Relaxed structures: Pna21 BiInO3(010) on I-42d CuAlTe2(110)

2 cells of BiInO3(010) on 2 of CuAlTe2(110), with [001] along [1-10]; the film is strained by +2.2% and +0.1% in the plane and −0.9% along its normal. The learned potential PET-MAD placed the film on the substrate, for up to three pairs of terminations. DFT then relaxed up to 6 Å on each side of the interface, with the rest of the substrate held and the rest of the film rigid, and the same atoms of each slab alone.

The interface (18 Al, 28 Bi, 18 Cu, 28 In, 84 O and 36 Te atoms), relaxed in r2SCAN+rVV10:
212
Lattice="4.9333 6.9338 0 -9.7455 6.9338 0 0 0 50.4" pbc="T T F"
Te -0.092 2.566 6.51
Te -2.498 9.5 6.51
Te -4.996 6.087 6.852
Te 2.344 6.087 6.852
Cu -0.404 0.307 7.551
Al 1.873 3.648 7.643
Cu -2.81 7.241 7.551
Al -0.533 10.582 7.643
Cu -0.842 3.397 8.804
Cu -3.248 10.33 8.804
Te -3.499 2.682 9.041
Te -1.187 5.999 9.025
Al -6.095 7.007 9.016
Al 1.245 7.007 9.016
Te -5.905 9.616 9.041
Te -3.593 12.933 9.025
Te 0.058 2.599 11.103
Cu -4.847 3.472 11.086
Al -2.417 6.899 11.146
Te -2.348 9.533 11.103
Cu -7.253 10.406 11.086
Al -4.823 13.833 11.146
Te -4.896 6.05 11.175
Te 2.444 6.05 11.175
Te -6.083 9.503 13.225
Te 1.257 9.503 13.225
Al -1.203 3.467 13.263
Te -8.505 6.098 13.301
Te -1.166 6.098 13.301
Cu -6.076 6.934 13.263
Cu 1.264 6.934 13.263
Al -3.609 10.401 13.263
Cu 0 0 15.39
Te -0.007 2.569 15.428
Al -4.873 3.467 15.39
Al 2.467 3.467 15.39
Te -4.836 6.098 15.352
Te 2.504 6.098 15.352
Cu -2.406 6.934 15.39
Te -2.413 9.503 15.428
Cu -1.203 3.467 17.518
Te -1.21 6.036 17.48
Al -6.076 6.934 17.518
Al 1.264 6.934 17.518
Cu -3.609 10.401 17.518
Te -3.616 12.97 17.48
Te -3.633 2.631 17.555
Te -6.039 9.565 17.555
Te 0.038 2.611 19.584
Al -2.425 6.949 19.613
Te -2.313 9.572 19.554
Cu 2.454 3.469 19.658
Te -4.872 5.996 19.655
Te 2.467 6.029 19.68
Cu 0.118 10.357 19.706
Al -4.802 13.853 19.666
Cu -6.161 7.001 21.586
Al -1.25 3.471 21.714
Te -1.175 6.079 21.728
Cu 1.219 6.936 21.709
Al -3.598 10.393 21.669
Te -6.035 9.528 21.758
Te -8.534 6.095 21.882
Te 1.242 9.479 21.868
Te 0.226 2.68 23.653
Cu -0.218 0.158 23.808
Te 2.414 5.908 23.796
Te -5.088 6.179 23.793
Cu -2.548 6.645 23.762
Te -2.351 9.311 23.768
Al -4.946 3.618 23.958
Al -6.445 10.248 24.273
O -2.098 5.356 25.27
O -6.894 8.912 25.333
O -5.104 10.929 25.286
O -4.496 3.322 25.649
O 0.149 7.45 25.745
O -9.545 6.894 25.845
Bi 2.184 8.445 25.817
Bi -3.261 12.037 25.981
Bi -0.152 5.278 26.058
In 0.999 1.914 26.415
In -3.818 5.308 26.418
Bi -4.884 8.389 26.404
In 3.411 5.324 26.521
In -1.266 8.744 26.55
O -2.85 7.381 27.139
O -0.89 2.665 27.161
O 1.94 3.936 27.176
O -5.568 6.438 27.185
O -2.407 10.358 27.341
O 2.484 7.004 27.434
O -4.643 12.002 27.812
O 0.048 8.735 28.228
O -3.081 4.751 28.307
O -0.394 5.632 28.347
O -7.908 8.251 28.272
O -5.18 9.021 28.463
In -1.364 3.616 28.994
In -6.298 7.045 29.108
In 1.058 7.084 29.066
In -3.753 10.537 29.083
Bi -2.413 6.683 29.185
Bi 4.316 7.206 29.172
Bi -7.287 10.158 29.164
Bi -0.522 10.613 29.171
O -2.224 1.744 29.778
O -7.27 5.264 29.751
O 2.711 5.892 29.963
O -2.181 9.385 30.026
O 0.434 3.125 30.164
O -4.461 6.581 30.209
O -1.975 4.834 30.798
O -6.847 8.301 30.798
O 0.263 7.601 30.992
O -4.61 11.068 30.992
O -4.777 3.497 31.273
O -9.649 6.964 31.273
In 1.074 1.842 31.878
Bi 0.044 4.898 31.897
In -3.799 5.309 31.878
In 3.516 5.329 31.901
Bi -4.829 8.365 31.897
In -1.357 8.796 31.901
Bi 1.877 8.822 31.875
Bi -2.996 12.289 31.875
O 2.121 3.81 32.509
O -2.752 7.277 32.509
O -0.591 2.984 32.782
O -5.463 6.45 32.782
O 2.477 6.897 32.979
O -2.396 10.364 32.979
O 0.041 8.633 33.58
O -4.832 12.1 33.58
O -3.029 4.72 33.785
O -7.901 8.187 33.785
O -0.319 5.547 34.053
O -5.192 9.014 34.053
In -1.363 3.576 34.685
Bi -2.392 6.634 34.664
In -6.236 7.043 34.685
In 1.081 7.064 34.66
Bi 4.314 7.088 34.688
Bi -7.264 10.101 34.664
In -3.792 10.53 34.66
Bi -0.559 10.555 34.688
O -2.341 1.764 35.289
O -7.213 5.23 35.289
O 2.699 5.867 35.568
O -2.173 9.334 35.568
O 0.46 3.102 35.767
O -4.413 6.569 35.767
O -1.975 4.834 36.369
O -6.847 8.301 36.369
O 0.263 7.601 36.562
O -4.61 11.068 36.562
O -4.777 3.497 36.844
O -9.649 6.964 36.844
In 1.074 1.842 37.449
In -3.799 5.309 37.449
Bi 1.877 8.822 37.445
Bi -2.996 12.289 37.445
Bi 0.044 4.898 37.468
In 3.516 5.329 37.471
Bi -4.829 8.365 37.468
In -1.357 8.796 37.471
O 2.121 3.81 38.08
O -2.752 7.277 38.08
O -0.591 2.984 38.353
O -5.463 6.45 38.353
O 2.477 6.897 38.55
O -2.396 10.364 38.55
O 0.102 8.58 39.147
O -4.771 12.047 39.147
O -3.027 4.709 39.356
O -7.9 8.176 39.356
O -0.325 5.59 39.577
O -5.198 9.057 39.577
Bi -2.32 6.681 40.192
Bi 4.383 7.052 40.178
Bi -7.193 10.148 40.192
Bi -0.49 10.519 40.178
In -1.406 3.538 40.253
In -6.279 7.005 40.253
In 1.128 7.023 40.296
In -3.745 10.49 40.296
O 2.774 5.739 40.936
O -2.099 9.206 40.936
O -2.233 1.655 41.027
O -7.106 5.122 41.027
O 0.44 3.293 41.3
O -4.433 6.76 41.3
O -1.901 4.699 41.965
O -6.773 8.166 41.965
O -4.649 3.359 42.214
O -9.522 6.826 42.214
O 0.339 7.425 42.257
O -4.534 10.892 42.257
In 1.121 1.723 42.768
In -3.752 5.19 42.768
In 3.586 5.168 42.833
In -1.287 8.635 42.833
Bi 0.109 4.547 43.178
Bi -4.764 8.014 43.178
Bi 2.224 8.519 43.198
Bi -2.648 11.986 43.198
O 2.127 3.664 43.306
O -2.746 7.13 43.306
O -0.506 2.581 43.772
O -5.379 6.048 43.772
O 2.701 6.652 43.898
O -2.172 10.119 43.898

The strained slab of Pna21 BiInO3(010) alone (28 Bi, 28 In and 84 O atoms), relaxed in r2SCAN+rVV10:
140
Lattice="4.9333 6.9338 0 -9.7455 6.9338 0 0 0 32" pbc="T T F"
O -2.226 4.983 6.778
O -7.098 8.45 6.778
O -0.094 7.523 6.914
O -4.967 10.99 6.915
O 0.076 10.364 7.353
O -4.797 13.831 7.353
Bi -0.31 5.134 7.483
Bi -5.182 8.601 7.483
Bi 1.561 8.748 7.5
Bi -3.312 12.215 7.5
In 0.952 1.838 7.844
In -3.922 5.305 7.845
In 3.436 5.319 7.916
In -1.437 8.786 7.916
O -0.721 2.982 8.421
O -5.594 6.449 8.42
O 2.007 3.867 8.467
O -2.865 7.334 8.467
O 2.357 6.903 8.71
O -2.516 10.37 8.71
O 0.259 8.659 9.378
O -4.614 12.126 9.378
O -0.399 5.591 9.642
O -5.272 9.059 9.642
O -3.111 4.723 9.729
O -7.983 8.191 9.729
In -1.368 3.594 10.374
In 1.104 6.997 10.422
In -6.24 7.061 10.374
In -3.769 10.464 10.422
Bi -2.411 6.678 10.495
Bi 4.373 7.159 10.5
Bi -7.284 10.145 10.495
Bi -0.499 10.626 10.5
O -2.245 1.748 11.091
O -7.117 5.215 11.091
O 2.744 5.852 11.319
O -2.128 9.319 11.319
O 0.442 3.13 11.52
O -4.431 6.596 11.52
O -1.927 4.818 12.126
O -6.8 8.285 12.126
O 0.311 7.585 12.319
O -4.562 11.052 12.319
O -4.729 3.481 12.601
O -9.602 6.947 12.601
In 1.122 1.825 13.205
Bi 0.092 4.882 13.225
In -3.751 5.292 13.205
In 3.564 5.312 13.228
Bi -4.781 8.348 13.225
In -1.309 8.779 13.228
Bi 1.924 8.806 13.202
Bi -2.948 12.273 13.202
O 2.168 3.793 13.836
O -2.705 7.26 13.836
O -0.543 2.967 14.109
O -5.416 6.434 14.109
O 2.525 6.881 14.306
O -2.348 10.348 14.306
O 0.088 8.617 14.907
O -4.784 12.083 14.907
O -2.981 4.703 15.112
O -7.854 8.17 15.112
O -0.271 5.531 15.38
O -5.144 8.998 15.38
In -1.316 3.56 16.013
Bi -2.344 6.617 15.991
In -6.189 7.027 16.013
In 1.128 7.047 15.987
Bi 4.361 7.072 16.015
Bi -7.217 10.084 15.991
In -3.745 10.514 15.987
Bi -0.511 10.539 16.015
O -2.293 1.747 16.616
O -7.166 5.214 16.616
O 2.747 5.85 16.895
O -2.126 9.317 16.895
O 0.507 3.085 17.095
O -4.365 6.552 17.095
O -1.927 4.818 17.696
O -6.8 8.285 17.696
O 0.311 7.585 17.89
O -4.562 11.052 17.89
O -4.729 3.481 18.171
O -9.602 6.947 18.171
In 1.122 1.825 18.776
Bi 0.092 4.882 18.795
In -3.751 5.292 18.776
In 3.564 5.312 18.798
Bi -4.781 8.348 18.795
In -1.309 8.779 18.798
Bi 1.924 8.806 18.773
Bi -2.948 12.273 18.773
O 2.168 3.793 19.407
O -2.705 7.26 19.407
O -0.543 2.967 19.68
O -5.416 6.434 19.68
O 2.525 6.881 19.877
O -2.348 10.348 19.877
O 0.15 8.564 20.475
O -4.723 12.031 20.475
O -2.98 4.693 20.684
O -7.853 8.16 20.684
O -0.277 5.574 20.904
O -5.15 9.04 20.904
Bi -2.273 6.665 21.52
Bi 4.43 7.036 21.505
Bi -7.145 10.132 21.52
Bi -0.443 10.503 21.505
In -1.359 3.522 21.58
In -6.231 6.989 21.58
In 1.175 7.006 21.623
In -3.698 10.473 21.623
O 2.822 5.723 22.263
O -2.051 9.19 22.263
O -2.186 1.639 22.355
O -7.059 5.105 22.355
O 0.487 3.276 22.628
O -4.385 6.743 22.628
O -1.853 4.683 23.293
O -6.726 8.15 23.293
O -4.601 3.342 23.542
O -9.474 6.809 23.542
O 0.386 7.409 23.584
O -4.486 10.876 23.584
In 1.168 1.707 24.096
In -3.705 5.174 24.096
In 3.634 5.152 24.161
In -1.239 8.619 24.161
Bi 0.157 4.531 24.505
Bi -4.716 7.998 24.505
Bi 2.272 8.503 24.525
Bi -2.601 11.97 24.525
O 2.175 3.647 24.633
O -2.698 7.114 24.633
O -0.458 2.565 25.099
O -5.331 6.032 25.099
O 2.748 6.635 25.225
O -2.124 10.102 25.225
